Relaxed crystal structures

BePdS2 (P42/mmc), relaxed in r2SCAN:
{"group": "P4_2/mmc", "cell": {"a": 3.488, "c": 10.894}, "sites": [["Pd", "2b", 0.5, 0.5, 0], ["Be", "2e", 0, 0, 0.25], ["S", "4i", 0, 0.5, 0.1432]]}

BePdS2 (P-4m2), relaxed in r2SCAN:
{"group": "P-4m2", "cell": {"a": 3.48, "c": 10.967}, "sites": [["Be", "2g", 0, 0.5, 0.1104], ["Pd", "2g", 0, 0.5, 0.6392], ["S", "1a", 0, 0, 0], ["S", "2f", 0.5, 0.5, 0.2166], ["S", "1c", 0.5, 0.5, 0.5]]}

YbPd3S4 (Pm-3n), relaxed in r2SCAN:
{"group": "Pm-3n", "cell": {"a": 6.654}, "sites": [["Yb", "2a", 0, 0, 0], ["Pd", "6d", 0.25, 0.5, 0], ["S", "8e", 0.25, 0.25, 0.25]]}

BePdS2 (P-4m2), relaxed in r2SCAN:
{"group": "P-4m2", "cell": {"a": 3.475, "c": 22.005}, "sites": [["Be", "2g", 0, 0.5, 0.0549], ["Be", "2g", 0, 0.5, 0.8352], ["Pd", "2g", 0, 0.5, 0.2898], ["Pd", "2g", 0, 0.5, 0.5705], ["S", "1a", 0, 0, 0], ["S", "2f", 0.5, 0.5, 0.1098], ["S", "2e", 0, 0, 0.2179], ["S", "2e", 0, 0, 0.3593], ["S", "1d", 0, 0, 0.5]]}
